Relaxed crystal structures

Mg7B (I4/mmm), relaxed in r2SCAN:
{"group": "I4/mmm", "cell": {"a": 3.318, "c": 30.313}, "sites": [["Mg", "2a", 0, 0, 0], ["Mg", "4e", 0, 0, 0.147], ["Mg", "4e", 0, 0, 0.2843], ["Mg", "4e", 0, 0, 0.4232], ["B", "2b", 0, 0, 0.5]]}

Mg7B (R-3m), relaxed in r2SCAN:
{"group": "R-3m", "cell": {"a": 3.158, "c": 111.165}, "sites": [["B", "6c", 0, 0, 0.3332], ["Mg", "6c", 0, 0, 0.0147], ["Mg", "6c", 0, 0, 0.7049], ["Mg", "6c", 0, 0, 0.0615], ["Mg", "6c", 0, 0, 0.7515], ["Mg", "6c", 0, 0, 0.1082], ["Mg", "6c", 0, 0, 0.7982], ["Mg", "6c", 0, 0, 0.155]]}

Mg7B (Cmcm), relaxed in r2SCAN:
{"group": "Cmcm", "cell": {"a": 3.419, "b": 59.939, "c": 3.157}, "sites": [["B", "4c", 0, 0.4949, 0.25], ["Mg", "4c", 0, 0.0225, 0.25], ["Mg", "4c", 0, 0.4428, 0.25], ["Mg", "4c", 0, 0.0919, 0.25], ["Mg", "4c", 0, 0.373, 0.25], ["Mg", "4c", 0, 0.1621, 0.25], ["Mg", "4c", 0, 0.3027, 0.25], ["Mg", "4c", 0, 0.2325, 0.25]]}

Mg7B (P-3m1), relaxed in r2SCAN:
{"group": "P-3m1", "cell": {"a": 3.147, "c": 185.937}, "sites": [["B", "2d", "1/3", "2/3", 0], ["B", "2d", "1/3", "2/3", 0.0188], ["B", "2d", "1/3", "2/3", 0.9812], ["B", "2d", "1/3", "2/3", 0.0375], ["B", "2d", "1/3", "2/3", 0.9625], ["Mg", "2c", 0, 0, 0.0094], ["Mg", "2c", 0, 0, 0.028], ["Mg", "2c", 0, 0, 0.0462], ["Mg", "2d", "1/3", "2/3", 0.0604], ["Mg", "2d", "1/3", "2/3", 0.0883], ["Mg", "2d", "1/3", "2/3", 0.1162], ["Mg", "2d", "1/3", "2/3", 0.1442], ["Mg", "2d", "1/3", "2/3", 0.1721], ["Mg", "2d", "1/3", "2/3", 0.2], ["Mg", "2d", "1/3", "2/3", 0.2279], ["Mg", "2d", "1/3", "2/3", 0.2559], ["Mg", "2d", "1/3", "2/3", 0.2838], ["Mg", "2d", "1/3", "2/3", 0.3117], ["Mg", "2d", "1/3", "2/3", 0.3396], ["Mg", "2d", "1/3", "2/3", 0.3675], ["Mg", "2d", "1/3", "2/3", 0.3954], ["Mg", "2d", "1/3", "2/3", 0.4233], ["Mg", "2d", "1/3", "2/3", 0.4512], ["Mg", "2d", "1/3", "2/3", 0.4791], ["Mg", "2d", "1/3", "2/3", 0.507], ["Mg", "2d", "1/3", "2/3", 0.5349], ["Mg", "2d", "1/3", "2/3", 0.5628], ["Mg", "2d", "1/3", "2/3", 0.5907], ["Mg", "2d", "1/3", "2/3", 0.6186], ["Mg", "2d", "1/3", "2/3", 0.6465], ["Mg", "2d", "1/3", "2/3", 0.6744], ["Mg", "2d", "1/3", "2/3", 0.7023], ["Mg", "2d", "1/3", "2/3", 0.7302], ["Mg", "2d", "1/3", "2/3", 0.7581], ["Mg", "2d", "1/3", "2/3", 0.786], ["Mg", "2d", "1/3", "2/3", 0.814], ["Mg", "2d", "1/3", "2/3", 0.8419], ["Mg", "2d", "1/3", "2/3", 0.8698], ["Mg", "2d", "1/3", "2/3", 0.8978], ["Mg", "2d", "1/3", "2/3", 0.9256]]}

Mg7B (P-3m1), relaxed in r2SCAN:
{"group": "P-3m1", "cell": {"a": 3.159, "c": 74.018}, "sites": [["B", "2c", 0, 0, 0.0403], ["B", "2d", "1/3", "2/3", 0.9596], ["Mg", "2d", "1/3", "2/3", 0.018], ["Mg", "2d", "1/3", "2/3", 0.0624], ["Mg", "2d", "1/3", "2/3", 0.1328], ["Mg", "2d", "1/3", "2/3", 0.2026], ["Mg", "2d", "1/3", "2/3", 0.2726], ["Mg", "2d", "1/3", "2/3", 0.3426], ["Mg", "2d", "1/3", "2/3", 0.4125], ["Mg", "2d", "1/3", "2/3", 0.4825], ["Mg", "2d", "1/3", "2/3", 0.5525], ["Mg", "2d", "1/3", "2/3", 0.6224], ["Mg", "2d", "1/3", "2/3", 0.6924], ["Mg", "2d", "1/3", "2/3", 0.7624], ["Mg", "2d", "1/3", "2/3", 0.8323], ["Mg", "2d", "1/3", "2/3", 0.9022]]}

Mg7B (P-3m1), relaxed in r2SCAN:
{"group": "P-3m1", "cell": {"a": 3.165, "c": 36.842}, "sites": [["B", "2d", "1/3", "2/3", 0.0005], ["Mg", "2c", 0, 0, 0.0444], ["Mg", "2d", "1/3", "2/3", 0.1153], ["Mg", "2d", "1/3", "2/3", 0.8148], ["Mg", "2d", "1/3", "2/3", 0.255], ["Mg", "2d", "1/3", "2/3", 0.675], ["Mg", "2d", "1/3", "2/3", 0.3949], ["Mg", "2d", "1/3", "2/3", 0.535]]}

Mg7B (C2/m), relaxed in r2SCAN:
{"group": "C2/m", "cell": {"a": 22.888, "b": 3.118, "c": 12.818, "beta": 133.93}, "sites": [["B", "4i", 0.2501, 0, 0.9782], ["Mg", "4i", 0.8319, 0, 0.9784], ["Mg", "4i", 0.3652, 0, 0.245], ["Mg", "4i", 0.2378, 0, 0.6942], ["Mg", "4i", 0.956, 0, 0.5567], ["Mg", "4i", 0.669, 0, 0.4222], ["Mg", "4i", 0.5112, 0, 0.8311], ["Mg", "4i", 0.0938, 0, 0.1373]]}
